Relaxed structures: R-3m NaTmS2(0001) on Pn-3m SiC2N4(110)

10 cells of NaTmS2(0001) on 2 of SiC2N4(110), with [1-100] along [001]; the film is strained by −1.6% and −3.6% in the plane and +2.2% along its normal. The learned potential PET-MAD placed the film on the substrate, for up to three pairs of terminations. DFT then relaxed up to 6 Å on each side of the interface, with the rest of the substrate held and the rest of the film rigid, and the same atoms of each slab alone.

The slab of Pn-3m SiC2N4(110) alone (32 C, 64 N and 16 Si atoms), relaxed in r2SCAN+rVV10:
112
Lattice="6.6394 0 0 0 18.7791 0 0 0 32" pbc="T T F"
N 1.834 4.974 6.762
N 1.834 14.364 6.762
C 1.459 5.056 7.879
C 1.459 14.445 7.879
N 1.134 5.14 9.104
N 1.134 14.53 9.104
N 4.663 1.501 9.985
N 4.663 10.89 9.985
C 5.068 2.673 10.101
N 5.458 6.465 10.124
C 5.068 12.062 10.101
N 5.458 15.854 10.124
N 5.552 3.739 10.172
Si 6.593 5.148 10.208
N 5.552 13.129 10.172
Si 6.593 14.538 10.208
C 4.733 7.362 10.338
C 4.733 16.752 10.338
N 3.877 8.237 10.583
N 3.877 17.627 10.583
Si 3.689 0.442 10.737
Si 3.689 9.832 10.737
N 2.428 1.003 11.638
N 2.428 10.392 11.638
N 0.524 5.235 11.798
N 0.524 14.624 11.798
C 1.696 0.453 12.461
C 1.457 4.982 12.524
C 1.696 9.843 12.461
C 1.457 14.372 12.524
N 0.966 0 13.27
N 2.354 4.695 13.27
N 0.966 9.389 13.27
N 2.354 14.084 13.27
Si 0 0 14.636
N 5.674 1.366 14.636
C 4.98 2.347 14.636
N 4.286 3.329 14.636
Si 3.32 4.695 14.636
N 4.286 6.061 14.636
C 4.98 7.042 14.636
N 5.674 8.024 14.636
Si 0 9.389 14.636
N 5.674 10.755 14.636
C 4.98 11.737 14.636
N 4.286 12.718 14.636
Si 3.32 14.084 14.636
N 4.286 15.45 14.636
C 4.98 16.432 14.636
N 5.674 17.413 14.636
N 0.966 0 16.002
N 2.354 4.695 16.002
N 0.966 9.389 16.002
N 2.354 14.084 16.002
C 1.66 0 16.983
C 1.66 4.695 16.983
C 1.66 9.389 16.983
C 1.66 14.084 16.983
N 2.354 0 17.964
N 0.966 4.695 17.964
N 2.354 9.389 17.964
N 0.966 14.084 17.964
Si 3.32 0 19.33
N 4.286 1.366 19.33
C 4.98 2.347 19.33
N 5.674 3.329 19.33
Si 0 4.695 19.33
N 5.674 6.061 19.33
C 4.98 7.042 19.33
N 4.286 8.024 19.33
Si 3.32 9.389 19.33
N 4.286 10.755 19.33
C 4.98 11.737 19.33
N 5.674 12.718 19.33
Si 0 14.084 19.33
N 5.674 15.45 19.33
C 4.98 16.432 19.33
N 4.286 17.413 19.33
N 2.357 0.089 20.698
N 1.007 4.652 20.708
N 2.307 9.36 20.665
N 0.993 14.097 20.665
C 1.266 9.642 21.228
C 2.037 4.394 21.274
C 1.433 18.405 21.319
C 1.386 13.712 21.735
N 0.226 9.909 21.775
N 3.031 4.088 21.903
N 0.489 17.972 21.928
Si 4.534 4.351 22.569
N 1.81 13.338 22.803
N 3.822 15.236 22.756
C 4.369 16.274 23.043
N 4.913 5.83 23.128
C 5.027 7.061 23.081
N 5.123 8.242 23.055
N 5.208 3.023 23.276
Si 6.09 9.69 23.317
N 4.857 17.359 23.295
C 5.686 1.932 23.538
N 5.045 11.018 23.506
Si 6.404 18.005 23.467
Si 2.96 14.129 23.783
N 6.189 0.891 23.865
C 4.521 11.989 23.974
N 4.034 13.022 24.421
N 0.482 9.309 24.529
N 0.749 17.182 24.567
C 1.416 16.163 24.668
N 2.092 15.175 24.849
C 1.514 9.955 24.941
N 2.485 10.488 25.341

The strained slab of R-3m NaTmS2(0001) alone (30 Na, 60 S and 30 Tm atoms), relaxed in r2SCAN+rVV10:
120
Lattice="6.6394 0 0 0 18.7791 0 0 0 33.6" pbc="T T F"
Na 2.477 0.985 7.152
Na 2.477 4.741 7.152
Na 2.477 8.496 7.152
Na 2.477 12.252 7.152
Na 2.477 16.008 7.152
S 0.296 0.985 8.592
S 3.638 2.863 8.559
S 0.296 4.741 8.592
S 3.638 6.619 8.559
S 0.296 8.497 8.592
S 3.638 10.374 8.559
S 0.296 12.252 8.592
S 3.638 14.13 8.559
S 0.296 16.008 8.592
S 3.638 17.886 8.559
Tm 4.765 0.985 10.096
Tm 1.405 2.863 10.121
Tm 4.765 4.741 10.096
Tm 1.405 6.619 10.12
Tm 4.765 8.496 10.096
Tm 1.405 10.374 10.121
Tm 4.765 12.252 10.096
Tm 1.405 14.13 10.121
Tm 4.766 16.008 10.095
Tm 1.405 17.886 10.121
S 2.557 0.985 11.634
S 5.849 2.863 11.64
S 2.557 4.741 11.634
S 5.849 6.619 11.64
S 2.557 8.496 11.634
S 5.849 10.374 11.64
S 2.557 12.252 11.634
S 5.849 14.13 11.64
S 2.557 16.008 11.634
S 5.849 17.886 11.64
Na 0.34 0.985 13.451
Na 3.66 2.863 13.451
Na 0.34 4.741 13.451
Na 3.66 6.619 13.451
Na 0.34 8.497 13.451
Na 3.66 10.375 13.451
Na 0.34 12.252 13.451
Na 3.66 14.13 13.451
Na 0.34 16.008 13.451
Na 3.66 17.886 13.451
S 4.757 0.985 15.262
S 1.437 2.863 15.262
S 4.757 4.741 15.262
S 1.437 6.619 15.262
S 4.757 8.497 15.262
S 1.437 10.374 15.262
S 4.757 12.252 15.262
S 1.437 14.13 15.262
S 4.757 16.008 15.262
S 1.437 17.886 15.262
Tm 2.555 0.985 16.798
Tm 5.874 2.863 16.798
Tm 2.555 4.741 16.798
Tm 5.874 6.619 16.798
Tm 2.555 8.497 16.798
Tm 5.874 10.375 16.798
Tm 2.555 12.252 16.798
Tm 5.874 14.13 16.798
Tm 2.555 16.008 16.798
Tm 5.874 17.886 16.798
S 0.35 0.985 18.334
S 3.67 2.863 18.334
S 0.35 4.74 18.334
S 3.67 6.618 18.334
S 0.35 8.496 18.334
S 3.67 10.374 18.334
S 0.35 12.252 18.334
S 3.67 14.13 18.334
S 0.35 16.008 18.334
S 3.67 17.886 18.334
Na 4.766 0.985 20.145
Na 1.447 2.863 20.145
Na 4.766 4.741 20.145
Na 1.447 6.619 20.145
Na 4.766 8.497 20.145
Na 1.447 10.375 20.145
Na 4.766 12.252 20.145
Na 1.447 14.13 20.145
Na 4.766 16.008 20.145
Na 1.447 17.886 20.145
S 2.545 0.985 21.946
S 5.896 2.863 21.936
S 2.545 4.741 21.946
S 5.896 6.618 21.936
S 2.545 8.497 21.946
S 5.896 10.374 21.936
S 2.545 12.253 21.946
S 5.896 14.13 21.936
S 2.545 16.009 21.946
S 5.896 17.886 21.936
Tm 0.343 0.982 23.536
Tm 3.698 2.86 23.503
Tm 0.343 4.737 23.536
Tm 3.698 6.616 23.503
Tm 0.343 8.493 23.536
Tm 3.698 10.372 23.503
Tm 0.343 12.249 23.536
Tm 3.698 14.128 23.503
Tm 0.343 16.005 23.536
Tm 3.698 17.883 23.503
S 4.809 0.985 25.082
S 1.472 2.862 25.12
S 4.809 4.74 25.082
S 1.472 6.618 25.12
S 4.809 8.496 25.082
S 1.472 10.373 25.12
S 4.809 12.252 25.082
S 1.472 14.129 25.12
S 4.809 16.008 25.082
S 1.472 17.885 25.12
Na 2.631 0.983 26.526
Na 2.631 4.739 26.526
Na 2.631 8.495 26.526
Na 2.631 12.25 26.526
Na 2.631 16.006 26.526
